Relaxed structures: I41md NbP(001) on Fd-3m Ge(111)

6 cells of NbP(001) on 5 of Ge(111), with [100] along [1-21]; the film is strained by +3.9% and +0.0% in the plane and −1.7% along its normal. The learned potential PET-MAD placed the film on the substrate, for up to three pairs of terminations. DFT then relaxed up to 6 Å on each side of the interface, with the rest of the substrate held and the rest of the film rigid, and the same atoms of each slab alone.

The strained slab of I41md NbP(001) alone (30 Nb and 30 P atoms), relaxed in r2SCAN+rVV10:
60
Lattice="0 6.9296 0 -10.002 -3.4648 0 0 0 25.6" pbc="T T F"
Nb -8.97 -1.394 6.722
Nb -5.636 -1.394 6.722
Nb -8.97 2.071 6.722
Nb -5.636 2.071 6.722
Nb -2.302 2.071 6.722
Nb -2.302 5.536 6.722
P -7.303 0.339 7.461
P -3.969 0.339 7.461
P -0.635 0.339 7.461
P -7.303 3.803 7.461
P -3.969 3.803 7.461
P -0.635 3.803 7.461
Nb -8.97 0.338 9.388
Nb -5.636 0.338 9.388
Nb -2.302 0.338 9.388
Nb -8.97 3.803 9.388
Nb -5.636 3.803 9.388
Nb -2.302 3.803 9.388
P -7.303 -1.394 10.322
P -7.303 2.071 10.322
P -3.969 2.071 10.322
P -0.635 2.071 10.322
P -3.969 5.536 10.322
P -0.635 5.536 10.322
Nb -7.303 0.339 12.202
Nb -3.969 0.339 12.202
Nb -0.635 0.339 12.202
Nb -7.303 3.803 12.202
Nb -3.969 3.804 12.202
Nb -0.635 3.803 12.202
P -8.969 -1.393 13.117
P -5.635 -1.393 13.117
P -8.969 2.071 13.117
P -5.635 2.071 13.117
P -2.301 2.071 13.117
P -2.301 5.536 13.117
Nb -7.302 -1.401 15.005
Nb -7.302 2.064 15.005
Nb -3.968 2.064 15.005
Nb -0.634 2.064 15.005
Nb -3.968 5.529 15.005
Nb -0.634 5.529 15.005
P -8.967 0.33 15.933
P -5.633 0.33 15.933
P -2.3 0.33 15.933
P -8.967 3.795 15.933
P -5.633 3.795 15.933
P -2.3 3.795 15.933
Nb -8.965 -1.403 17.855
Nb -5.631 -1.403 17.855
Nb -8.965 2.062 17.855
Nb -5.631 2.062 17.855
Nb -2.297 2.062 17.855
Nb -2.297 5.527 17.855
P -7.301 0.328 18.699
P -3.967 0.328 18.699
P -0.633 0.328 18.699
P -7.301 3.793 18.699
P -3.967 3.793 18.699
P -0.633 3.793 18.699
